Relaxed structures from a DFT study of Ru(acac)3 adsorbed on β-Si3N4(0001) with 6.0 F and 6.0 NH per nm²

They can include metastable forms and reference structures, such as a clean host or a free molecule. Learned potentials proposed many of the starting structures, and made any amorphous part.

A slab (C15F9H48N60O6RuSi45, net moment 1 μB), relaxed in r2SCAN+rVV10 with the first 60 atoms held:
184
Lattice="13.1581 0 0 -6.5791 11.3953 0 0 0 32" pbc="T T F"
H 10.907 0.976 5
H 6.859 1.361 5
H 1.971 1.461 5
H 4.328 4.775 5
H 0.28 5.159 5
H 8.55 5.26 5
H -2.251 8.573 5
H 6.859 8.957 5
H 1.971 9.058 5
H 4.546 1.866 5.36
H -0.657 2.727 5.36
H 9.268 3.005 5.359
H -2.033 5.664 5.36
H 5.922 6.525 5.36
H 2.689 6.803 5.359
H 4.546 9.463 5.36
H -0.657 10.323 5.36
H -3.89 10.602 5.359
N 8.772 0 6.197
Si 10.487 0.212 6.197
Si 7.731 1.379 6.197
Si 1.52 2.207 6.197
N -0.203 2.392 6.197
N 4.609 2.426 6.197
N 8.752 2.779 6.197
N 2.193 3.798 6.197
Si 3.908 4.011 6.197
Si 1.152 5.177 6.197
Si 8.099 6.006 6.197
N -1.97 6.225 6.197
N 6.376 6.191 6.197
N 2.173 6.577 6.197
N -4.386 7.597 6.197
Si -2.672 7.809 6.197
Si 7.731 8.975 6.197
Si 1.52 9.804 6.197
N -0.203 9.989 6.197
N 4.609 10.023 6.197
N -4.406 10.375 6.197
N 4.386 0 7.649
N 10.985 1.02 7.649
N 1.97 1.372 7.649
N 6.782 1.406 7.649
Si 5.059 1.591 7.649
Si -1.152 2.42 7.649
Si 9.251 3.586 7.649
N -2.193 3.799 7.649
N 4.406 4.818 7.649
N 0.203 5.205 7.649
N 8.549 5.171 7.649
Si -1.52 5.389 7.649
Si 5.427 6.218 7.649
Si 2.672 7.384 7.649
N 4.386 7.597 7.649
N -2.173 8.617 7.649
N 1.97 8.969 7.649
N 6.782 9.003 7.649
Si 5.059 9.188 7.649
Si -1.152 10.017 7.649
Si -3.908 11.183 7.649
Si 10.489 0.202 9.092
Si 7.738 1.384 9.092
Si 1.51 2.211 9.093
N -0.218 2.385 9.104
N 4.62 2.415 9.108
N 8.755 2.793 9.103
N 2.192 3.798 9.1
Si 3.908 4.001 9.09
Si 1.16 5.184 9.092
Si 8.089 6.011 9.09
N -1.957 6.216 9.104
N 6.361 6.188 9.106
N 2.174 6.594 9.104
N -4.386 7.598 9.104
Si -2.669 7.8 9.092
Si 7.738 8.982 9.093
Si 1.51 9.807 9.093
N -0.219 9.982 9.104
N 4.622 10.012 9.106
N -4.404 10.392 9.105
N 2.194 11.394 9.104
N 10.951 1.028 10.536
N 1.997 1.4 10.538
N 6.795 1.366 10.537
N 4.357 4.837 10.526
N 0.214 5.169 10.535
N 8.583 5.199 10.529
N -2.209 8.625 10.538
N 1.993 8.994 10.537
N 6.793 8.964 10.539
Si 5.079 1.591 10.578
Si -1.162 2.407 10.569
Si 9.246 3.602 10.567
Si -1.501 5.387 10.568
Si 5.415 6.203 10.573
Si 2.663 7.398 10.572
Si 5.076 9.184 10.572
Si -1.162 10.004 10.57
Si -3.913 11.2 10.571
N 4.387 0 10.674
N -2.192 3.799 10.669
N 4.384 7.597 10.678
N -0.143 2.356 11.942
N 4.63 2.512 11.948
N 8.691 2.743 11.941
N 6.442 6.14 11.943
N -1.965 6.297 11.944
N 2.102 6.543 11.947
N -0.142 9.952 11.946
N 4.617 10.098 11.948
N -4.47 10.338 11.944
Si 10.467 0.23 11.981
Si 7.733 1.349 11.978
Si 1.544 2.218 11.984
Si 3.884 4.029 11.97
Si 1.147 5.146 11.981
Si 8.127 6.012 11.973
Si -2.692 7.824 11.98
Si 7.727 8.945 11.982
Si 1.544 9.815 11.98
N 2.194 3.796 12.128
N 8.773 7.594 12.139
N 2.197 11.393 12.132
H -0.609 2.591 12.81
H 9.119 3.035 12.81
H -1.932 5.775 12.81
H 5.98 6.263 12.837
H 2.562 6.807 12.809
H 4.633 9.572 12.813
H -0.606 10.213 12.808
H -4.034 10.63 12.81
H 4.839 2.108 12.855
F 4.356 4.889 13.219
F 8.636 5.184 13.237
F 10.926 1.069 13.258
F 6.779 1.327 13.253
F 2.012 1.393 13.262
F 0.186 5.119 13.253
F -2.233 8.657 13.262
F 6.778 8.933 13.267
F 2.038 9.001 13.259
H 4.309 0.348 13.788
H 4.361 7.511 13.972
C 4.264 0.071 14.843
C 4.07 7.376 15.019
H -3.018 10.646 14.971
H 2.996 7.219 15.081
H -1.317 11.126 15.13
H 6.67 7.197 15.378
O 4.639 2.29 15.534
H 4.33 8.3 15.539
C 4.802 6.205 15.616
C 3.909 1.261 15.69
C 6.207 6.273 15.705
H 8.835 6.393 15.68
H 9.057 4.629 15.777
O 4.083 5.226 15.965
C 7.053 5.257 16.14
C 8.534 5.486 16.2
H 2.23 0.253 16.509
O 6.684 4.094 16.54
C 2.817 1.158 16.568
Ru 4.796 3.669 17.027
H 8.828 5.56 17.251
C 2.358 2.153 17.428
O 2.954 3.259 17.68
H 0.36 2.758 17.817
H 0.606 1.005 17.962
C 1.052 1.98 18.146
O 5.494 2.123 18.077
O 4.953 4.991 18.506
H 1.205 2.121 19.217
H 7.253 0.619 19.328
C 5.869 2.234 19.292
C 5.395 4.673 19.662
H 5.623 0.185 19.815
C 6.386 0.962 19.898
C 5.834 3.405 20.061
H 6.016 6.628 20.234
C 5.419 5.81 20.642
H 4.405 6.191 20.775
H 6.667 1.084 20.941
H 6.184 3.319 21.08
H 5.822 5.515 21.608

A slab (C15F9H48N60O6RuSi45, net moment 1 μB), relaxed in r2SCAN+rVV10 with the first 60 atoms held:
184
Lattice="13.1581 0 0 -6.5791 11.3953 0 0 0 32" pbc="T T F"
H 10.907 0.976 5
H 6.859 1.361 5
H 1.971 1.461 5
H 4.328 4.775 5
H 0.28 5.159 5
H 8.55 5.26 5
H -2.251 8.573 5
H 6.859 8.957 5
H 1.971 9.058 5
H 4.546 1.866 5.36
H -0.657 2.727 5.36
H 9.268 3.005 5.359
H -2.033 5.664 5.36
H 5.922 6.525 5.36
H 2.689 6.803 5.359
H 4.546 9.463 5.36
H -0.657 10.323 5.36
H -3.89 10.602 5.359
N 8.772 0 6.197
Si 10.487 0.212 6.197
Si 7.731 1.379 6.197
Si 1.52 2.207 6.197
N -0.203 2.392 6.197
N 4.609 2.426 6.197
N 8.752 2.779 6.197
N 2.193 3.798 6.197
Si 3.908 4.011 6.197
Si 1.152 5.177 6.197
Si 8.099 6.006 6.197
N -1.97 6.225 6.197
N 6.376 6.191 6.197
N 2.173 6.577 6.197
N -4.386 7.597 6.197
Si -2.672 7.809 6.197
Si 7.731 8.975 6.197
Si 1.52 9.804 6.197
N -0.203 9.989 6.197
N 4.609 10.023 6.197
N -4.406 10.375 6.197
N 4.386 0 7.649
N 10.985 1.02 7.649
N 1.97 1.372 7.649
N 6.782 1.406 7.649
Si 5.059 1.591 7.649
Si -1.152 2.42 7.649
Si 9.251 3.586 7.649
N -2.193 3.799 7.649
N 4.406 4.818 7.649
N 0.203 5.205 7.649
N 8.549 5.171 7.649
Si -1.52 5.389 7.649
Si 5.427 6.218 7.649
Si 2.672 7.384 7.649
N 4.386 7.597 7.649
N -2.173 8.617 7.649
N 1.97 8.969 7.649
N 6.782 9.003 7.649
Si 5.059 9.188 7.649
Si -1.152 10.017 7.649
Si -3.908 11.183 7.649
N 8.772 -0.001 9.104
Si 10.488 0.202 9.092
Si 7.738 1.384 9.093
Si 1.511 2.211 9.093
N -0.218 2.386 9.103
N 4.622 2.415 9.109
N 8.755 2.793 9.103
N 2.193 3.798 9.101
Si 3.91 4 9.093
Si 1.161 5.184 9.091
Si 8.088 6.01 9.091
N -1.958 6.215 9.103
N 6.36 6.186 9.105
N 2.176 6.594 9.104
N -4.386 7.598 9.105
Si -2.669 7.799 9.092
Si 7.739 8.983 9.092
Si 1.509 9.807 9.092
N -0.219 9.982 9.104
N 4.621 10.012 9.104
N -4.402 10.391 9.105
N 10.952 1.027 10.536
N 1.997 1.399 10.538
N 6.796 1.369 10.539
N 4.362 4.832 10.534
N 0.215 5.174 10.534
N 8.574 5.198 10.533
N -2.208 8.624 10.538
N 1.993 8.992 10.536
N 6.791 8.965 10.536
Si 5.079 1.592 10.581
Si -1.162 2.407 10.568
Si 9.246 3.603 10.567
Si -1.501 5.385 10.566
Si 5.414 6.202 10.572
Si 2.663 7.397 10.574
Si 5.075 9.183 10.57
Si -1.162 10.003 10.572
Si -3.912 11.201 10.57
N 4.388 0 10.675
N -2.192 3.799 10.665
N 4.384 7.596 10.677
N -0.144 2.359 11.941
N 8.694 2.746 11.942
N 6.438 6.149 11.947
N -1.973 6.291 11.94
N -0.14 9.95 11.947
N 4.612 10.095 11.945
N -4.469 10.338 11.942
Si 10.468 0.23 11.98
Si 7.734 1.354 11.979
Si 1.542 2.217 11.984
N 4.627 2.509 11.953
Si 3.887 4.027 11.984
Si 1.149 5.142 11.979
Si 8.124 6.015 11.977
N 2.107 6.54 11.952
Si -2.694 7.82 11.978
Si 7.727 8.948 11.978
Si 1.548 9.818 11.976
N 8.776 0.001 12.131
N 2.194 3.795 12.13
N 8.77 7.596 12.138
H -0.608 2.596 12.809
H 9.125 3.037 12.811
H -1.95 5.765 12.805
H 5.963 6.357 12.819
H 2.605 6.774 12.803
H 4.616 9.562 12.805
H -0.603 10.218 12.807
H -4.053 10.641 12.814
H 4.77 2.076 12.859
F 4.348 4.884 13.24
F 0.171 5.107 13.239
F 8.637 5.192 13.245
F 10.927 1.068 13.257
F 6.785 1.336 13.258
F 2.005 1.385 13.258
F -2.221 8.638 13.262
F 6.772 8.941 13.257
F 2.058 9.005 13.251
H 4.255 0.294 13.692
C -2.251 11.375 14.734
H 1.025 6.507 14.94
H -2.729 10.407 14.858
H -1.187 11.274 14.966
H 7.348 6.037 15.074
H 6.581 7.628 15.337
O 4.117 2.218 15.433
H 1.963 7.944 15.416
C 3.749 1.022 15.647
H 4.259 7.668 15.587
C 6.702 6.622 15.73
C 1.701 6.925 15.686
C 4.194 6.608 15.796
C 5.395 5.91 15.916
C 2.904 6.046 15.855
O 2.653 4.815 16.046
O 5.514 4.663 16.197
C 2.861 0.591 16.649
H 1.156 6.932 16.634
H -4 10.943 16.626
H 7.211 6.673 16.697
Ru 3.993 3.603 16.932
C 2.252 1.384 17.616
O 5.325 2.412 17.815
O 2.515 2.616 17.847
H 0.245 1.334 18.308
H -5.544 11.138 18.323
O 3.897 4.919 18.425
C 1.183 0.807 18.496
H 7.687 1.655 18.672
C 5.851 2.694 18.944
C 6.881 1.704 19.406
H 6.432 0.71 19.453
H 1.442 0.979 19.542
C 4.62 4.818 19.472
C 5.55 3.805 19.74
H 4.555 6.881 19.992
H 7.295 1.96 20.379
C 4.406 5.914 20.476
H 6.087 3.884 20.675
H 3.37 5.887 20.822
H 5.072 5.828 21.331

A slab (C15F9H48N60O6RuSi45, net moment 1 μB), relaxed in r2SCAN+rVV10 with the first 60 atoms held:
184
Lattice="13.1581 0 0 -6.5791 11.3953 0 0 0 32" pbc="T T F"
H 10.907 0.976 5
H 6.859 1.361 5
H 1.971 1.461 5
H 4.328 4.775 5
H 0.28 5.159 5
H 8.55 5.26 5
H -2.251 8.573 5
H 6.859 8.957 5
H 1.971 9.058 5
H 4.546 1.866 5.36
H -0.657 2.727 5.36
H 9.268 3.005 5.359
H -2.033 5.664 5.36
H 5.922 6.525 5.36
H 2.689 6.803 5.359
H 4.546 9.463 5.36
H -0.657 10.323 5.36
H -3.89 10.602 5.359
N 8.772 0 6.197
Si 10.487 0.212 6.197
Si 7.731 1.379 6.197
Si 1.52 2.207 6.197
N -0.203 2.392 6.197
N 4.609 2.426 6.197
N 8.752 2.779 6.197
N 2.193 3.798 6.197
Si 3.908 4.011 6.197
Si 1.152 5.177 6.197
Si 8.099 6.006 6.197
N -1.97 6.225 6.197
N 6.376 6.191 6.197
N 2.173 6.577 6.197
N -4.386 7.597 6.197
Si -2.672 7.809 6.197
Si 7.731 8.975 6.197
Si 1.52 9.804 6.197
N -0.203 9.989 6.197
N 4.609 10.023 6.197
N -4.406 10.375 6.197
N 4.386 0 7.649
N 10.985 1.02 7.649
N 1.97 1.372 7.649
N 6.782 1.406 7.649
Si 5.059 1.591 7.649
Si -1.152 2.42 7.649
Si 9.251 3.586 7.649
N -2.193 3.799 7.649
N 4.406 4.818 7.649
N 0.203 5.205 7.649
N 8.549 5.171 7.649
Si -1.52 5.389 7.649
Si 5.427 6.218 7.649
Si 2.672 7.384 7.649
N 4.386 7.597 7.649
N -2.173 8.617 7.649
N 1.97 8.969 7.649
N 6.782 9.003 7.649
Si 5.059 9.188 7.649
Si -1.152 10.017 7.649
Si -3.908 11.183 7.649
N 8.771 0.001 9.104
Si 10.487 0.203 9.092
Si 7.737 1.386 9.094
Si 1.51 2.211 9.091
N -0.22 2.387 9.107
N 4.623 2.416 9.105
N 8.754 2.795 9.105
N 2.192 3.799 9.101
Si 3.908 3.999 9.09
Si 1.159 5.184 9.093
Si 8.089 6.009 9.093
N -1.958 6.214 9.105
N 6.362 6.184 9.103
N 2.175 6.593 9.103
N -4.386 7.596 9.105
Si -2.669 7.799 9.093
Si 7.739 8.982 9.092
Si 1.509 9.808 9.092
N -0.219 9.985 9.106
N 4.621 10.014 9.104
N -4.402 10.39 9.104
N 10.945 1.028 10.537
N 2.002 1.402 10.53
N 6.792 1.375 10.54
N 4.369 4.827 10.53
N 0.213 5.169 10.538
N 8.572 5.195 10.539
N -2.21 8.627 10.537
N 1.997 8.996 10.535
N 6.792 8.965 10.535
Si 5.075 1.594 10.577
Si -1.162 2.403 10.576
Si 9.244 3.601 10.572
Si -1.502 5.385 10.571
Si 5.415 6.203 10.567
Si 2.667 7.4 10.568
Si 5.077 9.183 10.568
Si -1.163 10.004 10.572
Si -3.915 11.201 10.57
N 4.387 0.003 10.68
N 10.964 3.797 10.675
N 4.387 7.596 10.668
N -0.141 2.337 11.947
N 8.69 2.743 11.95
N 6.436 6.152 11.943
N -1.972 6.297 11.944
N 2.114 6.544 11.941
N -0.141 9.944 11.946
N 4.612 10.092 11.943
N -4.473 10.339 11.941
Si 10.463 0.222 11.978
Si 7.728 1.349 11.982
Si 1.545 2.217 11.978
N 4.615 2.511 11.951
Si 3.876 4.034 11.974
Si 1.149 5.154 11.984
Si 8.122 6.016 11.981
Si -2.696 7.826 11.98
Si 7.726 8.948 11.979
Si 1.546 9.811 11.981
N 2.187 3.799 12.13
N 8.77 7.596 12.136
N 2.192 11.392 12.134
H 4.598 1.995 12.824
H -0.597 2.467 12.842
H 9.16 3.008 12.807
H -1.929 5.782 12.815
H 5.967 6.395 12.807
H 2.547 6.828 12.81
H 4.651 9.574 12.812
H -0.609 10.159 12.818
H -4.057 10.645 12.812
F 2.054 1.378 13.227
F 4.327 4.91 13.227
F 10.924 1.056 13.257
F 6.774 1.325 13.263
F 0.197 5.171 13.257
F 8.607 5.199 13.264
F -2.231 8.659 13.26
F 6.769 8.925 13.256
F 2.043 8.994 13.257
H -1.623 3.84 13.972
H -2.191 11.357 14.186
C -2.017 3.777 14.986
H -3.61 10.634 15.002
H 10.679 2.792 15.099
H 10.379 4.54 15.13
C -2.732 11.265 15.13
H 5.341 2.038 15.246
H 5.996 4.316 15.234
C 4.351 2.265 15.623
C 3.434 1.216 15.66
O 0.159 3.245 15.712
H 4.839 5.584 15.728
H -2.061 10.771 15.839
C 4.103 3.599 15.996
C -0.898 3.892 15.984
C 5.227 4.593 15.954
O 2.24 1.268 16.117
O 2.985 4.051 16.394
H 5.68 4.629 16.949
Ru 1.556 2.841 17.14
C -1.111 4.688 17.124
H -2.045 5.229 17.167
O 0.142 1.655 17.891
C -0.214 4.903 18.166
O 0.92 4.324 18.314
O 2.915 2.428 18.539
H 5.503 10.798 18.47
C 0.338 0.926 18.921
H -1.528 6.333 19.117
C -0.539 5.897 19.241
H 0.209 6.693 19.229
C 12.323 0.069 19.3
H 11.449 0.703 19.464
C 2.693 1.595 19.48
C 1.511 0.872 19.683
H 4.743 1.169 19.871
H -0.471 5.411 20.216
H 5.934 10.873 20.193
C 3.842 1.422 20.433
H 1.501 0.2 20.53
H 4.036 2.371 20.938
H 3.649 0.653 21.177

A slab (C15F9H48N60O6RuSi45, net moment 1 μB), relaxed in r2SCAN+rVV10 with the first 60 atoms held:
184
Lattice="13.1581 0 0 -6.5791 11.3953 0 0 0 32" pbc="T T F"
H 10.907 0.976 5
H 6.859 1.361 5
H 1.971 1.461 5
H 4.328 4.775 5
H 0.28 5.159 5
H 8.55 5.26 5
H -2.251 8.573 5
H 6.859 8.957 5
H 1.971 9.058 5
H 4.546 1.866 5.36
H -0.657 2.727 5.36
H 9.268 3.005 5.359
H -2.033 5.664 5.36
H 5.922 6.525 5.36
H 2.689 6.803 5.359
H 4.546 9.463 5.36
H -0.657 10.323 5.36
H -3.89 10.602 5.359
N 8.772 0 6.197
Si 10.487 0.212 6.197
Si 7.731 1.379 6.197
Si 1.52 2.207 6.197
N -0.203 2.392 6.197
N 4.609 2.426 6.197
N 8.752 2.779 6.197
N 2.193 3.798 6.197
Si 3.908 4.011 6.197
Si 1.152 5.177 6.197
Si 8.099 6.006 6.197
N -1.97 6.225 6.197
N 6.376 6.191 6.197
N 2.173 6.577 6.197
N -4.386 7.597 6.197
Si -2.672 7.809 6.197
Si 7.731 8.975 6.197
Si 1.52 9.804 6.197
N -0.203 9.989 6.197
N 4.609 10.023 6.197
N -4.406 10.375 6.197
N 4.386 0 7.649
N 10.985 1.02 7.649
N 1.97 1.372 7.649
N 6.782 1.406 7.649
Si 5.059 1.591 7.649
Si -1.152 2.42 7.649
Si 9.251 3.586 7.649
N -2.193 3.799 7.649
N 4.406 4.818 7.649
N 0.203 5.205 7.649
N 8.549 5.171 7.649
Si -1.52 5.389 7.649
Si 5.427 6.218 7.649
Si 2.672 7.384 7.649
N 4.386 7.597 7.649
N -2.173 8.617 7.649
N 1.97 8.969 7.649
N 6.782 9.003 7.649
Si 5.059 9.188 7.649
Si -1.152 10.017 7.649
Si -3.908 11.183 7.649
N 8.772 0.001 9.105
Si 10.488 0.203 9.093
Si 7.737 1.385 9.092
Si 1.509 2.212 9.089
N -0.219 2.387 9.106
N 4.622 2.416 9.106
N 8.756 2.793 9.105
N 2.193 3.799 9.1
Si 3.91 4 9.091
Si 1.16 5.184 9.09
Si 8.09 6.009 9.092
N -1.96 6.213 9.104
N 6.362 6.186 9.104
N 2.176 6.593 9.104
N -4.385 7.596 9.104
Si -2.669 7.8 9.093
Si 7.74 8.982 9.091
Si 1.509 9.808 9.092
N -0.219 9.986 9.105
N 4.621 10.013 9.105
N -4.402 10.391 9.105
N 10.951 1.028 10.537
N 1.997 1.4 10.528
N 6.79 1.372 10.535
N 4.37 4.829 10.53
N 0.211 5.169 10.531
N 8.579 5.194 10.534
N -2.209 8.63 10.535
N 1.996 8.995 10.535
N 6.792 8.965 10.533
Si 5.073 1.598 10.581
Si -1.157 2.403 10.578
Si 9.244 3.597 10.573
Si -1.504 5.386 10.57
Si 5.419 6.203 10.571
Si 2.665 7.399 10.571
Si 5.077 9.185 10.572
Si -1.163 10.008 10.573
Si -3.917 11.2 10.574
N 4.384 0.006 10.684
N -2.192 3.794 10.683
N 4.387 7.596 10.679
N 8.677 2.741 11.948
N 6.445 6.142 11.944
N -1.965 6.301 11.943
N 2.098 6.548 11.945
N -0.141 9.948 11.947
N -4.483 10.342 11.949
Si 10.463 0.229 11.979
Si 7.723 1.34 11.978
Si 1.558 2.222 11.973
N -0.133 2.337 11.954
N 4.62 2.519 11.959
Si 3.879 4.045 11.982
Si 1.145 5.151 11.974
Si 8.133 6.015 11.978
Si -2.69 7.83 11.98
Si 7.726 8.941 11.977
Si 1.545 9.81 11.981
N 4.622 10.101 11.95
N 2.19 3.804 12.125
N -4.382 7.596 12.13
N 2.195 11.39 12.129
H 4.562 1.98 12.817
H -0.575 2.617 12.823
H 9.137 3.011 12.809
H -1.931 5.781 12.811
H 5.978 6.384 12.809
H 2.567 6.801 12.806
H 4.62 9.565 12.809
H -0.603 10.207 12.81
H -4.042 10.627 12.816
F 6.762 1.286 13.248
F 2.116 1.393 13.21
F 4.311 4.95 13.218
F 0.173 5.119 13.237
F 6.758 8.89 13.244
F 10.907 1.081 13.256
F 8.643 5.2 13.252
F -2.233 8.667 13.257
F 2.05 8.996 13.256
H 6.248 3.631 14.003
H 0.102 0.035 14.09
C 6.509 3.702 15.057
H 7.554 3.432 15.191
C -6.379 11.36 15.175
H -0.963 2.315 15.444
H 6.373 4.746 15.353
H -5.768 10.494 15.419
H -1.342 4.617 15.608
H 5.774 11.231 15.58
C 0.836 1.211 15.718
O 4.351 2.998 15.687
H 0.069 5.701 15.709
C 0.072 2.398 15.753
C 5.598 2.858 15.899
O 2.046 1.106 16.075
C 0.527 3.659 16.127
C -0.415 4.826 16.139
O 1.719 3.942 16.513
H 7.246 1.898 16.835
C 6.168 1.983 16.842
Ru 2.997 2.534 17.131
H -0.652 5.063 17.181
C 5.478 1.153 17.721
O 4.211 1.16 17.92
O 3.944 3.951 18.168
H -0.692 10.529 18.241
H 7.297 0.201 18.394
C 6.221 0.132 18.531
O 1.684 2.097 18.564
C 3.575 4.304 19.338
H 4.314 6.299 19.287
H 5.973 0.257 19.587
C 1.661 2.715 19.681
C 4.388 5.419 19.93
H 5.44 5.128 19.953
H -0.38 2.314 20.139
C 2.517 3.752 20.071
C 0.595 2.238 20.625
H 0.758 1.182 20.847
H 4.063 5.68 20.934
H 2.348 4.168 21.054
H 0.582 2.804 21.554

The free adsorbate (C15H21O6Ru, net moment 1 μB), relaxed in r2SCAN+rVV10:
43
C15H21O6Ru
Ru -0.069 0.012 -0.219
C 1.486 -2.595 2.763
C 0.965 -1.345 2.114
O 0.637 -1.489 0.889
C 0.879 -0.163 2.859
C 0.424 1.086 2.418
C 0.398 2.246 3.372
O 0.009 1.365 1.244
H 0.736 -3.384 2.683
H 1.74 -2.443 3.81
H 2.37 -2.939 2.223
H 1.198 -0.221 3.89
H -0.625 2.616 3.46
H 0.999 3.062 2.966
H 0.771 1.979 4.358
C 3.639 1.784 -1.321
C 2.155 1.582 -1.226
O 1.813 0.466 -0.697
C 1.288 2.556 -1.716
C -0.111 2.453 -1.804
C -0.895 3.546 -2.471
O -0.806 1.478 -1.385
H 3.898 2.751 -1.745
H 4.08 1.689 -0.327
H 4.07 0.992 -1.937
H 1.739 3.442 -2.14
H -0.255 4.324 -2.881
H -1.579 3.988 -1.744
H -1.506 3.119 -3.268
C -3.823 -1.749 0.743
C -2.529 -1.514 0.021
O -1.915 -0.45 0.385
C -2.112 -2.404 -0.967
C -0.993 -2.248 -1.804
C -0.747 -3.242 -2.903
O -0.153 -1.302 -1.742
H -3.636 -1.773 1.818
H -4.306 -2.673 0.435
H -4.496 -0.91 0.556
H -2.751 -3.254 -1.158
H -1.53 -3.994 -2.964
H -0.672 -2.716 -3.856
H 0.213 -3.732 -2.732
